Relaxed point defects in Sr6Nb2O11 (P1)

Each is one defect in a periodic cell, named by the atoms that it adds and removes. Nearby atoms may have rearranged, and its site needn't be the most stable one. Unless it was free, the lattice is the bulk crystal's, which may come from another functional.

W in place of one Nb atom (Nb11O66Sr36W, atomic moments summing to 0.9 μB), loosely relaxed in HSE06:
114
Lattice="-0.0371 -10.2997 0.1003 -8.9412 5.1522 0.0105 3.2375 -2.0101 -19.0383" pbc="T T T"
O 2.225 -8.118 -17.771
O -3.998 -3.77 -17.768
O 1.976 -3.768 -17.805
O -0.744 -2.966 -17.795
O -1.03 -8.913 -17.736
O -3.749 -8.116 -17.727
O -2.968 -0.599 -17.576
O -5.973 -5.75 -17.499
O 0.001 -5.749 -17.545
Sr 0.431 -0.662 -17.382
Sr -2.574 -5.813 -17.304
Sr -5.542 -0.663 -17.341
Nb 0.426 -4.077 -16.554
Nb -2.542 1.075 -16.586
Nb -5.547 -4.075 -16.516
Sr -5.531 2.84 -15.757
Sr 0.401 -7.461 -15.706
Sr -2.566 -2.31 -15.733
O 0.868 -2.445 -15.482
O -2.142 -7.594 -15.407
O -1.162 -4.395 -15.362
O -5.106 -2.443 -15.444
O -1.334 0.002 -15.36
O -4.13 0.751 -15.399
O 1.805 -9.544 -15.339
O -4.336 -5.142 -15.287
O 1.635 -5.147 -15.329
Sr -5.408 -0.641 -13.861
Sr 0.566 -0.641 -13.903
Sr -2.439 -5.787 -13.813
O -6.068 -6.73 -13.259
O -0.093 -6.73 -13.302
Sr -5.576 -4.107 -13.262
Sr 0.397 -4.106 -13.3
O -3.063 -1.599 -13.324
Sr -2.573 1.039 -13.33
O -4.84 1.161 -12.293
O 1.093 -9.139 -12.23
O -1.863 -4.002 -12.221
Nb 0.859 -7.215 -11.758
O -6.09 -2.068 -11.785
Nb -2.112 -2.075 -11.777
O -0.119 -2.063 -11.829
Nb -5.111 -7.214 -11.716
O -3.121 -7.218 -11.746
O 1.114 -5.301 -11.263
O -1.871 -0.157 -11.283
O -4.863 -5.301 -11.218
Sr -5.565 -0.048 -10.269
O -6.039 2.619 -10.271
Sr 0.362 -10.347 -10.212
O -0.118 -7.675 -10.218
Sr -2.606 -5.203 -10.168
O -3.09 -2.528 -10.233
Sr -5.45 -3.516 -9.675
Sr 0.518 -3.52 -9.717
Sr -2.492 -8.664 -9.642
O -0.084 -1.674 -8.297
O -3.053 -6.849 -8.163
O -6.983 -4.852 -8.179
O -1.004 -4.839 -8.175
O -6.056 -1.68 -8.246
O -3.977 0.291 -8.245
O -6.779 1.003 -8.077
O -0.842 -9.299 -8.02
O -3.807 -4.172 -8.024
Sr 0.375 -7.046 -7.797
Sr -2.583 -1.899 -7.819
Sr -5.579 -7.041 -7.745
Nb 0.385 -10.459 -6.973
W -2.577 -5.299 -6.999
Nb -5.553 -0.156 -7.029
Sr -2.597 -8.784 -6.173
Sr 0.403 -3.651 -6.243
Sr -5.562 -3.65 -6.192
O -7.34 3.785 -5.964
O -1.399 -6.49 -5.939
O -2.164 -3.708 -5.873
O -4.376 -1.368 -5.927
O -1.086 -0.621 -5.851
O -5.097 1.433 -5.87
O 0.833 -8.864 -5.81
O -4.1 -5.778 -5.822
O -7.059 -0.611 -5.806
Sr -2.555 -1.776 -4.355
Sr -5.552 -6.917 -4.295
Sr 0.415 -6.92 -4.33
Sr -2.457 -5.318 -3.825
O -5.918 -4.428 -3.768
O 0.031 -4.423 -3.827
Sr -5.418 -0.162 -3.787
O -2.924 0.72 -3.84
Sr 0.519 -10.472 -3.732
O -1.421 -7.348 -2.765
O -4.392 -2.188 -2.772
O -7.356 2.941 -2.822
Nb 0.027 -3.345 -2.287
O -6.931 -1.62 -2.274
O -0.947 -1.618 -2.303
Nb -2.968 -8.487 -2.211
O -3.957 -6.769 -2.247
Nb -5.936 -3.338 -2.237
O -1.743 -4.093 -1.755
O -4.695 1.058 -1.753
O -7.701 -4.095 -1.691
Sr -2.949 -2.172 -0.763
Sr -5.919 2.978 -0.8
O -2.039 -9.053 -0.677
Sr 0.017 -7.321 -0.74
O -5.014 -3.909 -0.703
O -7.99 1.23 -0.743
Sr -2.987 -5.475 -0.166
Sr -5.955 -0.327 -0.184
Sr 0.018 -0.326 -0.221

W in place of one Nb atom (Nb11O66Sr36W, charge -1), relaxed in HSE06:
114
Lattice="-0.0371 -10.2997 0.1003 -8.9412 5.1522 0.0105 3.2375 -2.0101 -19.0383" pbc="T T T"
O 2.232 -8.113 -17.785
O -3.985 -3.761 -17.766
O 1.986 -3.763 -17.808
O -0.74 -2.964 -17.804
O -1.017 -8.89 -17.735
O -3.742 -8.107 -17.737
O 0.012 -5.743 -17.554
O -2.954 -0.587 -17.589
O -5.962 -5.746 -17.506
Sr 0.435 -0.654 -17.394
Sr -2.566 -5.807 -17.304
Sr -5.535 -0.657 -17.349
Nb 0.432 -4.07 -16.559
Nb -2.535 1.088 -16.595
Nb -5.543 -4.067 -16.523
Sr -5.524 2.843 -15.765
Sr 0.399 -7.459 -15.72
Sr -2.562 -2.308 -15.748
O -5.104 -2.43 -15.46
O 0.873 -2.432 -15.499
O 1.806 -9.541 -15.351
O -2.149 -7.582 -15.408
O -1.156 -4.389 -15.363
O -1.33 0.01 -15.371
O -4.127 0.748 -15.416
O -4.334 -5.133 -15.287
O 1.636 -5.142 -15.332
Sr -5.405 -0.64 -13.863
Sr 0.564 -0.642 -13.9
Sr -2.435 -5.772 -13.778
O -6.068 -6.744 -13.269
O -0.094 -6.733 -13.31
Sr -5.576 -4.107 -13.263
Sr 0.401 -4.098 -13.291
O -3.058 -1.62 -13.338
Sr -2.567 1.045 -13.334
O -4.831 1.15 -12.305
O 1.097 -9.142 -12.246
O -1.851 -4.005 -12.178
O -3.114 -7.228 -11.759
Nb 0.872 -7.216 -11.767
O -6.079 -2.076 -11.81
Nb -2.11 -2.079 -11.778
O -0.107 -2.064 -11.834
Nb -5.097 -7.216 -11.72
O 1.145 -5.303 -11.288
O -1.842 -0.148 -11.324
O -4.866 -5.303 -11.244
Sr -5.541 -0.061 -10.265
O -6.014 2.612 -10.275
Sr 0.371 -10.353 -10.206
O -0.088 -7.677 -10.222
O -3.124 -2.456 -10.243
Sr -2.626 -5.214 -10.023
Sr -5.459 -3.519 -9.673
Sr 0.52 -3.536 -9.713
Sr -2.491 -8.677 -9.644
O -6.063 -1.677 -8.253
O -0.086 -1.678 -8.301
O -6.979 -4.871 -8.183
O -0.946 -4.819 -8.167
O -3.97 0.276 -8.243
O -3.047 -6.907 -8.148
O -6.762 1.003 -8.086
O -0.832 -9.305 -8.032
O -3.842 -4.154 -8.037
Sr 0.367 -7.047 -7.787
Sr -2.589 -1.924 -7.799
Sr -5.558 -7.045 -7.734
Nb 0.387 -10.465 -6.974
W -2.567 -5.302 -6.997
Nb -5.551 -0.161 -7.031
Sr 0.398 -3.656 -6.253
Sr -2.599 -8.761 -6.191
Sr -5.543 -3.663 -6.201
O -7.349 3.777 -5.954
O -1.352 -6.528 -5.929
O -2.154 -3.657 -5.874
O -4.385 -1.37 -5.912
O -5.099 1.425 -5.863
O 0.85 -8.879 -5.809
O -4.14 -5.801 -5.84
O -7.06 -0.612 -5.81
O -1.086 -0.604 -5.848
Sr -2.555 -1.775 -4.356
Sr -5.55 -6.922 -4.295
Sr 0.423 -6.939 -4.334
Sr -2.447 -5.331 -3.971
O -5.917 -4.415 -3.764
O 0.089 -4.421 -3.825
Sr -5.429 -0.152 -3.797
O -2.927 0.735 -3.843
Sr 0.522 -10.472 -3.739
O -4.401 -2.161 -2.751
O -7.355 2.962 -2.797
O -1.411 -7.35 -2.74
Nb 0.026 -3.346 -2.293
O -6.935 -1.614 -2.259
O -0.944 -1.607 -2.303
Nb -2.965 -8.475 -2.217
O -3.959 -6.768 -2.24
Nb -5.934 -3.329 -2.238
O -1.745 -4.08 -1.784
O -7.698 -4.089 -1.684
O -4.696 1.061 -1.749
Sr -2.94 -2.161 -0.779
Sr -5.912 2.984 -0.811
O -2.044 -9.062 -0.675
Sr 0.022 -7.317 -0.748
O -5.012 -3.908 -0.701
O -7.998 1.221 -0.742
Sr -2.979 -5.465 -0.211
Sr -5.951 -0.324 -0.2
Sr 0.021 -0.323 -0.237
